Relaxed surfaces of Pd6As2P (P-62m)

Miller indices refer to the conventional cell with roughly a = 6.6 Å, c = 3.6 Å. A slab's termination, or an adsorbate's site, needn't be the most stable one. Unless it was free, the lattice is the bulk crystal's, which may come from another functional.

A (11-21) slab (6 As, 3 P and 18 Pd atoms), relaxed in RPBE with the first 14 atoms held:
27
Lattice="7.6519 0 0 -1.2641 7.5468 0 0 0 20.4446" pbc="T T F"
P 0.726 0.858 6.037
Pd 5.596 6.611 6.084
Pd 3.1 1.414 6.529
Pd 0.883 3.291 6.529
Pd 3.674 4.34 6.577
As 6.248 4.319 6.832
As 3.228 6.875 6.832
Pd 6.1 1.647 6.94
Pd 0.617 6.288 6.94
Pd 0.953 1.126 8.375
P 2.562 3.027 8.356
Pd 5.423 6.406 8.909
Pd 4.925 3.523 8.963
Pd 2.661 5.439 8.963
Pd 3.709 0.863 9.32
Pd 0.238 3.801 9.32
As 6.389 1.47 9.652
As 0.394 6.545 9.652
Pd 2.649 3.13 10.855
P 4.258 5.03 10.894
Pd 0.783 0.925 11.314
Pd 6.561 5.463 11.354
Pd 4.304 7.373 11.354
Pd 5.479 2.834 11.645
Pd 1.889 5.872 11.645
As 3.399 0.922 11.966
As 0.348 3.504 11.966

A (11-21) slab with C added as an adsorbate (6 As, 1 C, 3 P and 18 Pd atoms), relaxed in RPBE with the first 16 atoms held:
28
Lattice="7.6519 0 0 -1.2641 7.5468 0 0 0 20.4446" pbc="T T F"
As 3.421 0.955 5.986
As 0.376 3.532 5.986
Pd 5.527 2.886 6.313
Pd 1.934 5.928 6.313
Pd 6.617 5.513 6.614
Pd 4.344 7.436 6.614
Pd 0.814 0.962 6.651
Pd 2.681 3.168 7.082
P 4.301 5.081 7.055
As 6.388 1.52 8.356
As 0.444 6.551 8.356
Pd 3.715 0.882 8.632
Pd 0.256 3.809 8.632
Pd 4.925 3.523 8.982
Pd 2.661 5.439 8.982
Pd 5.423 6.406 9.036
Pd 0.94 1.128 9.516
P 2.587 3.068 9.684
As 6.231 4.518 11.043
Pd 0.446 6.371 11.103
Pd 3.129 1.379 11.402
Pd 0.864 3.349 11.378
Pd 3.673 4.444 11.416
Pd 5.974 2.022 11.724
Pd 5.283 6.881 11.772
P 0.608 0.99 11.881
C 4.787 0.377 11.979
As 2.571 6.382 12.616

A (11-21) slab (6 As, 3 P and 18 Pd atoms), relaxed in RPBE with the first 16 atoms held:
27
Lattice="7.6519 0 0 -1.2641 7.5468 0 0 0 20.4446" pbc="T T F"
As 3.421 0.955 5.986
As 0.376 3.532 5.986
Pd 5.527 2.886 6.313
Pd 1.934 5.928 6.313
Pd 6.617 5.513 6.614
Pd 4.344 7.436 6.614
Pd 0.814 0.962 6.651
Pd 2.681 3.168 7.082
P 4.301 5.081 7.055
As 6.388 1.52 8.356
As 0.444 6.551 8.356
Pd 3.715 0.882 8.632
Pd 0.256 3.809 8.632
Pd 4.925 3.523 8.982
Pd 2.661 5.439 8.982
Pd 5.423 6.406 9.036
Pd 0.915 1.081 9.509
P 2.575 3.041 9.732
Pd 6.067 1.618 10.997
Pd 0.587 6.252 10.995
As 6.236 4.306 11.106
As 3.212 6.863 11.107
Pd 3.056 1.371 11.432
Pd 0.847 3.245 11.429
Pd 3.666 4.331 11.413
P 0.688 0.818 11.872
Pd 5.565 6.581 11.867

A (11-21) slab with CH3 added as an adsorbate (6 As, 1 C, 3 H, 3 P and 18 Pd atoms), relaxed in RPBE with the first 16 atoms held:
31
Lattice="7.6519 0 0 -1.2641 7.5468 0 0 0 20.4446" pbc="T T F"
As 3.421 0.955 5.986
As 0.376 3.532 5.986
Pd 5.527 2.886 6.313
Pd 1.934 5.928 6.313
Pd 6.617 5.513 6.614
Pd 4.344 7.436 6.614
Pd 0.814 0.962 6.651
Pd 2.681 3.168 7.082
P 4.301 5.081 7.055
As 6.388 1.52 8.356
As 0.444 6.551 8.356
Pd 3.715 0.882 8.632
Pd 0.256 3.809 8.632
Pd 4.925 3.523 8.982
Pd 2.661 5.439 8.982
Pd 5.423 6.406 9.036
Pd 0.904 1.065 9.544
P 2.554 3.029 9.722
Pd 6.081 1.659 11.072
As 6.257 4.273 11.146
Pd 0.661 6.284 11.079
As 3.209 6.893 11.133
Pd 3.064 1.401 11.425
Pd 0.861 3.232 11.427
Pd 3.682 4.361 11.396
Pd 5.591 6.578 11.786
P 0.74 0.828 12.104
C 0.753 0.849 14
H 1.392 1.669 14.347
H 7.383 0.994 14.371
H -0.115 7.44 14.366

A (11-21) slab with CH3 added as an adsorbate (6 As, 1 C, 3 H, 3 P and 18 Pd atoms), relaxed in RPBE with the first 16 atoms held:
31
Lattice="7.6519 0 0 -1.2641 7.5468 0 0 0 20.4446" pbc="T T F"
As 3.421 0.955 5.986
As 0.376 3.532 5.986
Pd 5.527 2.886 6.313
Pd 1.934 5.928 6.313
Pd 6.617 5.513 6.614
Pd 4.344 7.436 6.614
Pd 0.814 0.962 6.651
Pd 2.681 3.168 7.082
P 4.301 5.081 7.055
As 6.388 1.52 8.356
As 0.444 6.551 8.356
Pd 3.715 0.882 8.632
Pd 0.256 3.809 8.632
Pd 4.925 3.523 8.982
Pd 2.661 5.439 8.982
Pd 5.423 6.406 9.036
Pd 0.973 1.147 9.5
P 2.658 3.133 9.734
Pd 6.232 1.91 11.039
As 6.349 4.552 10.998
Pd 0.713 6.434 11.084
Pd 3.21 1.507 11.407
Pd 1.011 3.439 11.405
Pd 3.791 4.594 11.388
Pd 5.592 6.816 11.83
P 0.773 1.014 11.856
As 3.098 6.895 12.193
C 2.78 6.843 14.186
H 1.718 7.029 14.385
H 4.658 0.081 14.647
H 3.076 5.86 14.571

A (11-21) slab with CH3 added as an adsorbate (6 As, 1 C, 3 H, 3 P and 18 Pd atoms), relaxed in RPBE with the first 14 atoms held:
31
Lattice="7.6519 0 0 -1.2641 7.5468 0 0 0 20.4446" pbc="T T F"
P 0.726 0.858 6.037
Pd 5.596 6.611 6.084
Pd 3.1 1.414 6.529
Pd 0.883 3.291 6.529
Pd 3.674 4.34 6.577
As 6.248 4.319 6.832
As 3.228 6.875 6.832
Pd 6.1 1.647 6.94
Pd 0.617 6.288 6.94
Pd 0.953 1.126 8.375
P 2.562 3.027 8.356
Pd 5.423 6.406 8.909
Pd 4.925 3.523 8.963
Pd 2.661 5.439 8.963
Pd 3.919 0.806 9.067
Pd 0.272 3.787 9.337
As 6.351 1.372 9.623
As 0.366 6.484 9.647
Pd 2.65 2.881 10.868
P 4.166 4.88 10.97
Pd 0.65 0.818 11.321
Pd 6.465 5.378 11.328
Pd 4.068 7.247 11.31
Pd 5.516 2.695 11.596
Pd 1.823 5.58 11.699
As 0.327 3.425 11.945
As 3.146 0.634 12.201
C 3.175 0.976 14.19
H 2.635 1.906 14.4
H 4.215 1.054 14.526
H 2.68 0.13 14.681
